Relaxed surfaces of Cu4GeCo (P21/m)

Miller indices refer to the conventional cell with roughly a = 5.0 Å, b = 4.1 Å, c = 7.8 Å, beta = 118.7°. A slab's termination, or an adsorbate's site, needn't be the most stable one. Unless it was free, the lattice is the bulk crystal's, which may come from another functional.

A (100) slab (8 Co, 32 Cu and 8 Ge atoms), relaxed in r2SCAN:
48
Lattice="7.8979 0 0 -0.006 8.2445 0 0 0 21.2711" pbc="T T F"
Ge 1.249 1.017 7.095
Cu 3.908 1.033 7.145
Ge 1.246 5.139 7.095
Cu 3.905 5.155 7.145
Cu 6.518 1.029 7.232
Cu 6.515 5.151 7.232
Co 2.534 3.111 7.647
Cu 5.177 3.091 7.632
Cu 7.84 3.081 7.612
Co 2.531 7.233 7.647
Cu 5.174 7.214 7.632
Cu 7.837 7.203 7.612
Cu 5.199 1.035 9.22
Cu 5.196 5.157 9.22
Co 0.048 1.019 9.345
Cu 2.629 1.039 9.276
Co 0.045 5.142 9.345
Cu 2.626 5.161 9.276
Cu 6.509 3.092 9.731
Cu 6.506 7.215 9.731
Cu 3.908 3.097 9.844
Cu 3.905 7.219 9.844
Ge 1.32 3.092 9.903
Ge 1.317 7.214 9.903
Cu 3.987 1.025 11.427
Ge 6.575 1.03 11.368
Cu 3.984 5.148 11.427
Ge 6.572 5.153 11.368
Cu 1.385 1.03 11.54
Cu 1.382 5.152 11.54
Co 7.847 3.103 11.926
Co 7.844 7.225 11.926
Cu 5.266 3.083 11.995
Cu 5.263 7.206 11.995
Cu 2.696 3.088 12.051
Cu 2.693 7.21 12.051
Cu 2.718 1.031 13.639
Co 5.361 1.012 13.624
Co 5.358 5.134 13.624
Cu 2.715 5.153 13.639
Cu 0.055 1.041 13.659
Cu 0.052 5.163 13.659
Cu 1.377 3.094 14.039
Cu 1.374 7.216 14.039
Cu 3.987 3.089 14.126
Cu 3.984 7.212 14.126
Ge 6.646 3.106 14.176
Ge 6.643 7.228 14.176

A (100) slab with H added as an adsorbate (8 Co, 32 Cu, 8 Ge and 1 H atoms), relaxed in r2SCAN with the first 24 atoms held:
49
Lattice="7.8979 0 0 -0.006 8.2445 0 0 0 21.2711" pbc="T T F"
Ge 1.249 1.017 5.845
Ge 1.246 5.139 5.845
Cu 3.908 1.033 5.895
Cu 3.905 5.155 5.895
Cu 6.518 1.029 5.982
Cu 6.515 5.151 5.982
Co 2.534 3.111 6.397
Cu 5.177 3.091 6.382
Cu 7.84 3.081 6.362
Co 2.531 7.233 6.397
Cu 5.174 7.214 6.382
Cu 7.837 7.203 6.362
Cu 2.629 1.039 8.026
Cu 5.199 1.035 7.97
Cu 2.626 5.161 8.026
Cu 5.196 5.157 7.97
Co 0.048 1.019 8.095
Co 0.045 5.142 8.095
Cu 6.509 3.092 8.481
Cu 6.506 7.215 8.481
Cu 3.908 3.097 8.594
Cu 3.905 7.219 8.594
Ge 1.32 3.092 8.653
Ge 1.317 7.214 8.653
Ge 6.577 1.043 10.102
Ge 6.571 5.145 10.115
Cu 3.981 1.034 10.185
Cu 3.984 5.155 10.176
Cu 1.39 1.038 10.293
Cu 1.38 5.17 10.288
Co 7.858 3.104 10.701
Cu 5.266 7.204 10.733
Co 7.838 7.229 10.67
Cu 2.685 3.109 10.772
Cu 5.252 3.079 10.763
Cu 2.695 7.236 10.807
Co 5.392 0.966 12.347
Cu 0.04 1.012 12.386
Cu 2.714 1.012 12.417
Cu 0.051 5.13 12.404
Co 5.356 5.099 12.361
Cu 2.714 5.156 12.365
Cu 1.37 3.071 12.813
Cu 1.359 7.187 12.78
Cu 3.982 3.082 12.904
Ge 6.631 3.073 12.938
Cu 3.995 7.184 12.864
Ge 6.637 7.184 12.928
H 2.654 2.275 13.618

A (100) slab with H added as an adsorbate (8 Co, 32 Cu, 8 Ge and 1 H atoms, net moment 0.3 μB), relaxed in r2SCAN with the first 24 atoms held:
49
Lattice="7.8979 0 0 -0.006 8.2445 0 0 0 21.2711" pbc="T T F"
Ge 1.249 1.017 5.845
Ge 1.246 5.139 5.845
Cu 3.908 1.033 5.895
Cu 3.905 5.155 5.895
Cu 6.518 1.029 5.982
Cu 6.515 5.151 5.982
Co 2.534 3.111 6.397
Cu 5.177 3.091 6.382
Cu 7.84 3.081 6.362
Co 2.531 7.233 6.397
Cu 5.174 7.214 6.382
Cu 7.837 7.203 6.362
Cu 2.629 1.039 8.026
Cu 5.199 1.035 7.97
Cu 2.626 5.161 8.026
Cu 5.196 5.157 7.97
Co 0.048 1.019 8.095
Co 0.045 5.142 8.095
Cu 6.509 3.092 8.481
Cu 6.506 7.215 8.481
Cu 3.908 3.097 8.594
Cu 3.905 7.219 8.594
Ge 1.32 3.092 8.653
Ge 1.317 7.214 8.653
Ge 6.563 1.027 10.135
Ge 6.571 5.132 10.12
Cu 3.989 1.017 10.155
Cu 3.992 5.145 10.167
Cu 1.407 1.017 10.309
Cu 1.386 5.144 10.288
Co 7.854 3.076 10.66
Co 7.848 7.212 10.67
Cu 2.709 3.087 10.801
Cu 5.256 3.072 10.753
Cu 2.706 7.196 10.805
Cu 5.265 7.204 10.758
Cu 0.061 1.011 12.412
Cu 2.73 1.001 12.398
Co 5.399 1 12.411
Cu 0.041 5.141 12.394
Cu 2.739 5.12 12.385
Co 5.358 5.1 12.36
Cu 1.357 3.088 12.766
Cu 1.371 7.175 12.775
Cu 4.004 3.056 12.928
Ge 6.654 3.091 12.911
Cu 4 7.168 12.89
Ge 6.65 7.19 12.937
H 4.059 1.343 13.424

A (100) slab with Cl added as an adsorbate (1 Cl, 8 Co, 32 Cu and 8 Ge atoms, net moment 0.1 μB), relaxed in r2SCAN with the first 24 atoms held:
49
Lattice="7.8979 0 0 -0.006 8.2445 0 0 0 21.2711" pbc="T T F"
Ge 1.249 1.017 5.845
Ge 1.246 5.139 5.845
Cu 3.908 1.033 5.895
Cu 3.905 5.155 5.895
Cu 6.518 1.029 5.982
Cu 6.515 5.151 5.982
Co 2.534 3.111 6.397
Cu 5.177 3.091 6.382
Cu 7.84 3.081 6.362
Co 2.531 7.233 6.397
Cu 5.174 7.214 6.382
Cu 7.837 7.203 6.362
Cu 2.629 1.039 8.026
Cu 5.199 1.035 7.97
Cu 2.626 5.161 8.026
Cu 5.196 5.157 7.97
Co 0.048 1.019 8.095
Co 0.045 5.142 8.095
Cu 6.509 3.092 8.481
Cu 6.506 7.215 8.481
Cu 3.908 3.097 8.594
Cu 3.905 7.219 8.594
Ge 1.32 3.092 8.653
Ge 1.317 7.214 8.653
Ge 6.576 1.013 10.098
Ge 6.577 5.176 10.095
Cu 3.985 1.031 10.163
Cu 3.973 5.158 10.178
Cu 1.393 1.038 10.285
Cu 1.401 5.163 10.296
Cu 5.276 3.087 10.721
Co 7.839 3.113 10.661
Co 7.868 7.226 10.71
Cu 2.707 3.107 10.804
Cu 2.691 7.22 10.838
Cu 5.242 7.204 10.764
Cu 2.742 1.044 12.348
Co 5.383 1.008 12.309
Co 5.417 5.091 12.323
Cu 0.03 1.045 12.373
Cu 0.043 5.133 12.361
Cu 2.737 5.123 12.398
Cu 1.366 3.061 12.769
Cu 1.28 7.23 12.843
Cu 4.026 3.065 12.858
Ge 6.618 7.205 12.928
Ge 6.639 3.086 12.962
Cu 4.078 7.234 12.957
Cl 2.609 6.462 14.53

A (100) slab with Cl added as an adsorbate (1 Cl, 8 Co, 32 Cu and 8 Ge atoms, net moment 0.2 μB), relaxed in r2SCAN with the first 24 atoms held:
49
Lattice="7.8979 0 0 -0.006 8.2445 0 0 0 21.2711" pbc="T T F"
Ge 1.249 1.017 5.845
Ge 1.246 5.139 5.845
Cu 3.908 1.033 5.895
Cu 3.905 5.155 5.895
Cu 6.518 1.029 5.982
Cu 6.515 5.151 5.982
Co 2.534 3.111 6.397
Cu 5.177 3.091 6.382
Cu 7.84 3.081 6.362
Co 2.531 7.233 6.397
Cu 5.174 7.214 6.382
Cu 7.837 7.203 6.362
Cu 2.629 1.039 8.026
Cu 5.199 1.035 7.97
Cu 2.626 5.161 8.026
Cu 5.196 5.157 7.97
Co 0.048 1.019 8.095
Co 0.045 5.142 8.095
Cu 6.509 3.092 8.481
Cu 6.506 7.215 8.481
Cu 3.908 3.097 8.594
Cu 3.905 7.219 8.594
Ge 1.32 3.092 8.653
Ge 1.317 7.214 8.653
Ge 6.588 0.992 10.086
Ge 6.575 5.153 10.105
Cu 3.975 1.009 10.176
Cu 3.989 5.141 10.17
Cu 1.401 1.006 10.302
Cu 1.395 5.127 10.274
Cu 5.273 3.078 10.725
Co 7.837 3.072 10.672
Co 7.874 7.197 10.718
Cu 2.709 3.06 10.803
Cu 2.691 7.191 10.835
Cu 5.248 7.208 10.761
Co 5.448 1.063 12.287
Cu 2.731 5.133 12.341
Co 5.382 5.133 12.335
Cu 0.046 1.056 12.372
Cu 2.762 1.054 12.402
Cu 0.047 5.147 12.367
Cu 1.374 3.112 12.769
Cu 1.288 7.205 12.846
Cu 4.027 3.121 12.867
Cu 4.079 7.165 12.948
Ge 6.623 7.22 12.928
Ge 6.651 3.116 12.96
Cl 2.622 7.953 14.531
